Relaxed crystal structures

Ga8Se (I4/mmm), relaxed in r2SCAN:
{"group": "I4/mmm", "cell": {"a": 10.087, "c": 3.353}, "sites": [["Ga", "8h", 0.3365, 0.3365, 0], ["Ga", "8i", 0.3353, 0, 0], ["Se", "2a", 0, 0, 0]]}

In8S (I4/mmm), relaxed in r2SCAN:
{"group": "I4/mmm", "cell": {"a": 11.772, "c": 3.369}, "sites": [["In", "8h", 0.3536, 0.3536, 0], ["In", "8i", 0.3343, 0, 0], ["S", "2a", 0, 0, 0]]}

Ga8Te (I4/mmm), relaxed in r2SCAN:
{"group": "I4/mmm", "cell": {"a": 10.58, "c": 3.199}, "sites": [["Ga", "8h", 0.3262, 0.3262, 0], ["Ga", "8i", 0.3353, 0, 0], ["Te", "2a", 0, 0, 0]]}

In8Te (I4/mmm), relaxed in r2SCAN:
{"group": "I4/mmm", "cell": {"a": 11.304, "c": 3.875}, "sites": [["In", "8h", 0.3356, 0.3356, 0], ["In", "8i", 0.3348, 0, 0], ["Te", "2a", 0, 0, 0]]}

Al8Se (I4/mmm), relaxed in r2SCAN:
{"group": "I4/mmm", "cell": {"a": 9.881, "c": 3.103}, "sites": [["Al", "8h", 0.3345, 0.3345, 0], ["Al", "8i", 0.3349, 0, 0], ["Se", "2a", 0, 0, 0]]}

Ga8Se (I4/mmm), relaxed in PBEsol:
{"group": "I4/mmm", "cell": {"a": 9.96, "c": 3.358}, "sites": [["Ga", "8h", 0.3364, 0.3364, 0], ["Ga", "8i", 0.3341, 0, 0], ["Se", "2a", 0, 0, 0]]}
